Relaxed structures from a DFT study of CH2CHCHCHO adsorbed on Ru(0001)

They can include metastable forms and reference structures, such as a clean host or a free molecule. Learned potentials proposed many of the starting structures, and made any amorphous part.

A slab (C4H5ORu64), relaxed in rev-vdW-DF2 with the first 32 atoms held:
74
Lattice="10.8425 0 0 -5.4212 9.3898 0 0 0 22.5" pbc="T T F"
Ru 0 1.565 6
Ru 2.711 1.565 6
Ru 5.421 1.565 6
Ru 8.132 1.565 6
Ru -1.355 3.912 6
Ru 1.355 3.912 6
Ru 4.066 3.912 6
Ru 6.777 3.912 6
Ru -2.711 6.26 6
Ru 0 6.26 6
Ru 2.711 6.26 6
Ru 5.421 6.26 6
Ru -4.066 8.607 6
Ru -1.355 8.607 6
Ru 1.355 8.607 6
Ru 4.066 8.607 6
Ru 1.355 0.783 8.138
Ru 4.066 0.783 8.138
Ru 6.777 0.783 8.138
Ru 9.487 0.783 8.138
Ru 0 3.13 8.138
Ru 2.711 3.13 8.138
Ru 5.421 3.13 8.138
Ru 8.132 3.13 8.138
Ru -1.355 5.477 8.138
Ru 1.355 5.477 8.138
Ru 4.066 5.477 8.138
Ru 6.777 5.477 8.138
Ru -2.711 7.825 8.138
Ru 0 7.825 8.138
Ru 2.711 7.825 8.138
Ru 5.421 7.825 8.138
Ru 0.011 1.562 10.241
Ru 8.131 1.555 10.248
Ru 2.713 1.56 10.266
Ru 5.428 1.561 10.271
Ru -1.356 3.91 10.28
Ru 1.368 3.918 10.266
Ru 4.069 3.909 10.276
Ru 6.789 3.91 10.27
Ru -2.703 6.26 10.268
Ru 0.002 6.255 10.276
Ru 2.712 6.262 10.274
Ru 5.427 6.26 10.281
Ru -4.057 8.607 10.266
Ru -1.352 8.605 10.264
Ru 1.359 8.605 10.273
Ru 4.071 8.602 10.261
Ru 4.082 0.788 12.322
Ru 6.742 0.767 12.335
Ru 9.463 0.787 12.348
Ru 2.743 3.149 12.324
Ru 5.389 3.14 12.318
Ru 0.02 3.167 12.342
Ru -1.343 5.5 12.329
Ru 1.358 5.489 12.332
Ru 4.066 5.481 12.332
Ru 6.76 5.498 12.323
Ru -2.704 7.812 12.327
Ru -0.003 7.83 12.335
Ru 2.707 7.807 12.326
Ru 5.422 7.795 12.321
Ru 1.371 0.782 12.367
Ru 8.095 3.158 12.422
C -0.132 1.643 14.189
H -0.003 2.814 14.231
O 0.965 0.956 14.401
C 9.395 1.148 14.499
C 8.212 2.002 14.492
C 8.173 3.422 14.601
H 7.275 1.464 14.713
H -1.77 3.96 14.913
H 9.337 0.19 15.023
H 7.242 3.864 14.964

A slab (C4H5ORu64), relaxed in rev-vdW-DF2 with the first 32 atoms held:
74
Lattice="10.8425 0 0 -5.4212 9.3898 0 0 0 22.5" pbc="T T F"
Ru 0 1.565 6
Ru 2.711 1.565 6
Ru 5.421 1.565 6
Ru 8.132 1.565 6
Ru -1.355 3.912 6
Ru 1.355 3.912 6
Ru 4.066 3.912 6
Ru 6.777 3.912 6
Ru -2.711 6.26 6
Ru 0 6.26 6
Ru 2.711 6.26 6
Ru 5.421 6.26 6
Ru -4.066 8.607 6
Ru -1.355 8.607 6
Ru 1.355 8.607 6
Ru 4.066 8.607 6
Ru 1.355 0.783 8.138
Ru 4.066 0.783 8.138
Ru 6.777 0.783 8.138
Ru 9.487 0.783 8.138
Ru 0 3.13 8.138
Ru 2.711 3.13 8.138
Ru 5.421 3.13 8.138
Ru 8.132 3.13 8.138
Ru -1.355 5.477 8.138
Ru 1.355 5.477 8.138
Ru 4.066 5.477 8.138
Ru 6.777 5.477 8.138
Ru -2.711 7.825 8.138
Ru 0 7.825 8.138
Ru 2.711 7.825 8.138
Ru 5.421 7.825 8.138
Ru 0.004 1.559 10.267
Ru 2.718 1.561 10.259
Ru 5.428 1.564 10.277
Ru 8.129 1.561 10.281
Ru -1.35 3.905 10.26
Ru 1.363 3.908 10.277
Ru 4.076 3.907 10.257
Ru 6.782 3.907 10.256
Ru -2.705 6.262 10.261
Ru 0.007 6.258 10.276
Ru 2.711 6.254 10.273
Ru 5.419 6.257 10.253
Ru -4.06 8.595 10.264
Ru -1.351 8.6 10.283
Ru 1.36 8.601 10.274
Ru 4.076 8.609 10.272
Ru 4.054 0.744 12.327
Ru 6.784 0.731 12.326
Ru 1.36 0.768 12.33
Ru 9.494 0.766 12.328
Ru 0.033 3.097 12.314
Ru 2.705 3.143 12.325
Ru 8.193 3.153 12.348
Ru 1.37 5.472 12.326
Ru 4.034 5.511 12.312
Ru -2.713 7.848 12.327
Ru 0.008 7.83 12.331
Ru 2.719 7.818 12.33
Ru 5.411 7.848 12.326
Ru 5.398 3.065 12.435
Ru -1.364 5.425 12.356
Ru 6.734 5.486 12.393
O -2.108 4.482 14.154
C 7.692 5.301 14.443
C 6.042 3.4 14.507
C 6.36 4.827 14.545
C 4.707 2.909 14.554
H 6.855 2.711 14.765
H 3.888 3.598 14.794
H 4.547 1.885 14.902
H -2.879 6.262 14.9
H 5.633 5.508 14.998

A slab (C4H5ORu64), relaxed in rev-vdW-DF2 with the first 32 atoms held:
74
Lattice="10.8425 0 0 -5.4212 9.3898 0 0 0 22.5" pbc="T T F"
Ru 0 1.565 6
Ru 2.711 1.565 6
Ru 5.421 1.565 6
Ru 8.132 1.565 6
Ru -1.355 3.912 6
Ru 1.355 3.912 6
Ru 4.066 3.912 6
Ru 6.777 3.912 6
Ru -2.711 6.26 6
Ru 0 6.26 6
Ru 2.711 6.26 6
Ru 5.421 6.26 6
Ru -4.066 8.607 6
Ru -1.355 8.607 6
Ru 1.355 8.607 6
Ru 4.066 8.607 6
Ru 1.355 0.783 8.138
Ru 4.066 0.783 8.138
Ru 6.777 0.783 8.138
Ru 9.487 0.783 8.138
Ru 0 3.13 8.138
Ru 2.711 3.13 8.138
Ru 5.421 3.13 8.138
Ru 8.132 3.13 8.138
Ru -1.355 5.477 8.138
Ru 1.355 5.477 8.138
Ru 4.066 5.477 8.138
Ru 6.777 5.477 8.138
Ru -2.711 7.825 8.138
Ru 0 7.825 8.138
Ru 2.711 7.825 8.138
Ru 5.421 7.825 8.138
Ru 0.007 1.565 10.267
Ru 2.716 1.563 10.263
Ru 5.426 1.559 10.265
Ru 8.138 1.556 10.27
Ru -1.355 3.912 10.271
Ru 1.357 3.911 10.258
Ru 4.075 3.914 10.267
Ru 6.785 3.904 10.274
Ru -2.702 6.252 10.283
Ru 0.008 6.255 10.273
Ru 2.719 6.255 10.261
Ru 5.429 6.257 10.283
Ru -4.061 8.608 10.272
Ru -1.348 8.603 10.273
Ru 1.362 8.599 10.264
Ru 4.072 8.6 10.267
Ru 4.107 0.759 12.321
Ru 6.775 0.774 12.333
Ru 9.449 0.763 12.32
Ru -0.048 3.111 12.335
Ru 5.455 3.116 12.322
Ru 8.129 3.12 12.329
Ru -1.374 5.478 12.327
Ru 4.113 5.491 12.338
Ru 6.778 5.468 12.335
Ru -2.699 7.809 12.325
Ru -0.007 7.844 12.326
Ru 2.725 7.841 12.323
Ru 5.418 7.805 12.328
Ru 1.352 0.76 12.394
Ru 2.753 3.125 12.365
Ru 1.343 5.479 12.361
C 1.318 2.264 14.339
H 0.35 2.83 14.41
C 2.495 4.488 14.447
O 1.397 5.2 14.397
C 2.516 3.054 14.523
C 1.251 0.852 14.576
H 3.439 5.019 14.712
H 0.295 0.448 14.92
H 2.128 0.375 15.025
H 3.391 2.587 14.985

A slab (C4H5ORu64), relaxed in rev-vdW-DF2 with the first 32 atoms held:
74
Lattice="10.8425 0 0 -5.4212 9.3898 0 0 0 22.5" pbc="T T F"
Ru 0 1.565 6
Ru 2.711 1.565 6
Ru 5.421 1.565 6
Ru 8.132 1.565 6
Ru -1.355 3.912 6
Ru 1.355 3.912 6
Ru 4.066 3.912 6
Ru 6.777 3.912 6
Ru -2.711 6.26 6
Ru 0 6.26 6
Ru 2.711 6.26 6
Ru 5.421 6.26 6
Ru -4.066 8.607 6
Ru -1.355 8.607 6
Ru 1.355 8.607 6
Ru 4.066 8.607 6
Ru 1.355 0.783 8.138
Ru 4.066 0.783 8.138
Ru 6.777 0.783 8.138
Ru 9.487 0.783 8.138
Ru 0 3.13 8.138
Ru 2.711 3.13 8.138
Ru 5.421 3.13 8.138
Ru 8.132 3.13 8.138
Ru -1.355 5.477 8.138
Ru 1.355 5.477 8.138
Ru 4.066 5.477 8.138
Ru 6.777 5.477 8.138
Ru -2.711 7.825 8.138
Ru 0 7.825 8.138
Ru 2.711 7.825 8.138
Ru 5.421 7.825 8.138
Ru -1.352 3.912 10.247
Ru 0.011 1.559 10.25
Ru 2.716 1.559 10.266
Ru 5.425 1.559 10.271
Ru 8.131 1.557 10.283
Ru 1.365 3.913 10.257
Ru 4.073 3.907 10.277
Ru 6.777 3.908 10.267
Ru -2.692 6.254 10.272
Ru 0.002 6.257 10.261
Ru 2.716 6.261 10.274
Ru 5.426 6.256 10.278
Ru -4.059 8.608 10.273
Ru -1.348 8.604 10.261
Ru 1.36 8.604 10.274
Ru 4.07 8.601 10.27
Ru 4.08 0.778 12.326
Ru 6.759 0.772 12.333
Ru 5.423 3.132 12.328
Ru 8.08 3.123 12.344
Ru 2.742 3.151 12.318
Ru 1.385 5.495 12.315
Ru 4.058 5.47 12.337
Ru 6.748 5.491 12.318
Ru -2.703 7.827 12.318
Ru 0.006 7.834 12.331
Ru 2.709 7.821 12.33
Ru 5.422 7.788 12.322
Ru 9.461 0.75 12.354
Ru 1.364 0.762 12.373
Ru 0.007 3.137 12.355
Ru -1.372 5.482 12.394
C -0.072 1.681 14.211
H 9.759 1.102 14.283
C -1.354 3.858 14.318
O 1.019 0.983 14.416
H 8.522 3.275 14.379
C -0.141 3.096 14.504
C -1.453 5.272 14.567
H -2.413 5.641 14.938
H 0.704 3.541 15.037
H -0.582 5.751 15.026

A slab (C4H5ORu64), relaxed in rev-vdW-DF2 with the first 32 atoms held:
74
Lattice="10.8425 0 0 -5.4212 9.3898 0 0 0 22.5" pbc="T T F"
Ru 0 1.565 6
Ru 2.711 1.565 6
Ru 5.421 1.565 6
Ru 8.132 1.565 6
Ru -1.355 3.912 6
Ru 1.355 3.912 6
Ru 4.066 3.912 6
Ru 6.777 3.912 6
Ru -2.711 6.26 6
Ru 0 6.26 6
Ru 2.711 6.26 6
Ru 5.421 6.26 6
Ru -4.066 8.607 6
Ru -1.355 8.607 6
Ru 1.355 8.607 6
Ru 4.066 8.607 6
Ru 1.355 0.783 8.138
Ru 4.066 0.783 8.138
Ru 6.777 0.783 8.138
Ru 9.487 0.783 8.138
Ru 0 3.13 8.138
Ru 2.711 3.13 8.138
Ru 5.421 3.13 8.138
Ru 8.132 3.13 8.138
Ru -1.355 5.477 8.138
Ru 1.355 5.477 8.138
Ru 4.066 5.477 8.138
Ru 6.777 5.477 8.138
Ru -2.711 7.825 8.138
Ru 0 7.825 8.138
Ru 2.711 7.825 8.138
Ru 5.421 7.825 8.138
Ru 5.421 6.261 10.25
Ru 0.012 1.56 10.273
Ru 2.724 1.559 10.261
Ru 5.427 1.559 10.28
Ru 8.143 1.561 10.27
Ru -1.35 3.907 10.268
Ru 1.369 3.906 10.274
Ru 4.075 3.91 10.265
Ru 6.78 3.901 10.268
Ru -2.698 6.261 10.255
Ru 0.009 6.253 10.267
Ru 2.714 6.258 10.273
Ru -4.061 8.598 10.265
Ru -1.356 8.602 10.28
Ru 1.369 8.601 10.285
Ru 4.067 8.605 10.276
Ru 1.356 0.815 12.322
Ru 4.069 0.778 12.327
Ru 6.789 0.765 12.327
Ru 9.494 0.783 12.329
Ru 0.006 3.128 12.333
Ru 2.688 3.114 12.324
Ru 8.173 3.109 12.319
Ru -1.313 5.457 12.316
Ru 1.353 5.477 12.329
Ru 0.019 7.821 12.327
Ru 2.709 7.823 12.334
Ru 5.399 7.863 12.344
Ru 5.424 3.108 12.377
Ru 4.037 5.496 12.351
Ru 6.805 5.461 12.351
Ru -2.697 7.831 12.389
C 5.5 4.774 14.228
H 4.491 5.355 14.284
C 6.743 6.981 14.316
O 5.443 3.484 14.437
H 5.755 7.525 14.378
C 6.69 5.548 14.501
C -2.925 7.774 14.563
H -3.087 8.79 14.934
H 7.508 5.041 15.023
H -2.07 7.265 15.02
